Relaxed crystal structures

HfAl2 (P63/mmc), relaxed in PBEsol:
{"group": "P6_3/mmc", "cell": {"a": 5.213, "c": 8.625}, "sites": [["Hf", "4f", "1/3", "2/3", 0.0642], ["Al", "2a", 0, 0, 0], ["Al", "6h", 0.8291, 0.6582, 0.25]]}

HfW2 (Fd-3m), relaxed in PBEsol:
{"group": "Fd-3m", "origin": 2, "cell": {"a": 7.544}, "sites": [["Hf", "8a", 0.125, 0.125, 0.125], ["W", "16d", 0.5, 0.5, 0.5]]}

HfAl2 (P63/mmc), no spin, relaxed in r2SCAN:
{"group": "P6_3/mmc", "cell": {"a": 5.238, "c": 17.215}, "sites": [["Hf", "4e", 0, 0, 0.0922], ["Hf", "4f", "1/3", "2/3", 0.8433], ["Al", "4f", "1/3", "2/3", 0.1259], ["Al", "6g", 0.5, 0, 0], ["Al", "6h", 0.162, 0.324, 0.25]]}

HfAl2 (Cmmm), relaxed in r2SCAN:
{"group": "Cmmm", "cell": {"a": 12.59, "b": 4.02, "c": 4.131}, "sites": [["Hf", "4g", 0.3456, 0, 0], ["Al", "4h", 0.1727, 0, 0.5], ["Al", "2c", 0.5, 0, 0.5], ["Al", "2a", 0, 0, 0]]}
